Relaxed crystal structures

Ba2SeS (R-3m), relaxed in PBE:
{"group": "R-3m", "cell": {"a": 4.624, "c": 22.679}, "sites": [["Ba", "6c", 0, 0, 0.2528], ["S", "3a", 0, 0, 0], ["Se", "3b", 0, 0, 0.5]]}

Cs4BaS3 (Cmcm), relaxed in PBE:
{"group": "Cmcm", "cell": {"a": 6.206, "b": 17.474, "c": 16.121}, "sites": [["S", "4c", 0, 0.2125, 0.25], ["S", "8f", 0, 0.1317, 0.5873], ["Ba", "4c", 0, 0.7838, 0.25], ["Cs", "8f", 0, 0.0594, 0.1119], ["Cs", "8f", 0, 0.3007, 0.059]]}

Cs2S (P42/mnm), relaxed in PBE:
{"group": "P4_2/mnm", "cell": {"a": 7.833, "c": 5.471}, "sites": [["S", "2a", 0, 0, 0], ["Cs", "4f", 0.3123, 0.3123, 0]]}

Ba5Te4S (R-3m), relaxed in PBE:
{"group": "R-3m", "cell": {"a": 4.895, "c": 60.277}, "sites": [["S", "3a", 0, 0, 0], ["Ba", "6c", 0, 0, 0.3046], ["Te", "6c", 0, 0, 0.3965], ["Ba", "6c", 0, 0, 0.0977], ["Te", "6c", 0, 0, 0.2012], ["Ba", "3b", 0, 0, 0.5]]}

Cs3SF (Pnma), relaxed in PBE:
{"group": "Pbnm", "cell": {"a": 7.841, "b": 8.501, "c": 11.363}, "sites": [["S", "4c", 0.9743, 0.082, 0.25], ["F", "4b", 0.5, 0, 0], ["Cs", "4c", 0.1024, 0.4666, 0.25], ["Cs", "8d", 0.6889, 0.3127, 0.0563]]}

Cs12S5F2 (C2/m), relaxed in PBE:
{"group": "C2/m", "cell": {"a": 19.036, "b": 8.662, "c": 10.96, "beta": 106.39}, "sites": [["S", "4i", 0.3165, 0, 0.1541], ["S", "4i", 0.3136, 0, 0.6569], ["S", "2c", 0, 0, 0.5], ["F", "4g", 0, 0.2342, 0], ["Cs", "8j", 0.1725, 0.2606, 0.0947], ["Cs", "8j", 0.3429, 0.2498, 0.4272], ["Cs", "4i", 0.4996, 0, 0.8083], ["Cs", "4i", -0.016, 0, 0.1925]]}

Cs12S5F2 (Cmmm), relaxed in PBE:
{"group": "Cmmm", "cell": {"a": 5.864, "b": 48.683, "c": 5.759}, "sites": [["S", "2a", 0, 0, 0], ["S", "4j", 0, 0.4156, 0.5], ["S", "4i", 0, 0.1691, 0], ["F", "4j", 0, 0.2747, 0.5], ["Cs", "4j", 0, 0.0427, 0.5], ["Cs", "4j", 0, 0.1278, 0.5], ["Cs", "4j", 0, 0.2138, 0.5], ["Cs", "4i", 0, 0.4583, 0], ["Cs", "4i", 0, 0.3743, 0], ["Cs", "4i", 0, 0.2926, 0]]}

Ba3PbS (Pnma), relaxed in PBE:
{"group": "Pbnm", "cell": {"a": 8.199, "b": 8.751, "c": 11.92}, "sites": [["Pb", "4c", 0.9757, 0.0709, 0.25], ["S", "4b", 0.5, 0, 0], ["Ba", "4c", 0.1058, 0.4623, 0.25], ["Ba", "8d", 0.6907, 0.3052, 0.0562]]}

Ba3PbS (R-3), relaxed in PBE:
{"group": "R-3", "cell": {"a": 8.386, "c": 22.845}, "sites": [["Pb", "6c", 0, 0, 0.3638], ["S", "6c", 0, 0, 0.1565], ["Ba", "18f", 0.3099, 0.0332, 0.2472]]}

Ba3PbS (R-3c), relaxed in PBE:
{"group": "R-3c", "cell": {"a": 8.584, "c": 20.171}, "sites": [["Ba", "18e", 0.4082, 0, 0.25], ["Pb", "6a", 0, 0, 0.25], ["S", "6b", 0, 0, 0]]}

Ba4Bi2S (P21/c), relaxed in PBE:
{"group": "P2_1/c", "cell": {"a": 9.818, "b": 8.787, "c": 8.066, "beta": 114.56}, "sites": [["S", "2a", 0, 0, 0], ["Ba", "4e", 0.3558, 0.9157, 0.1658], ["Ba", "4e", 0.0479, 0.229, 0.2972], ["Bi", "4e", 0.2662, 0.5295, 0.1502]]}
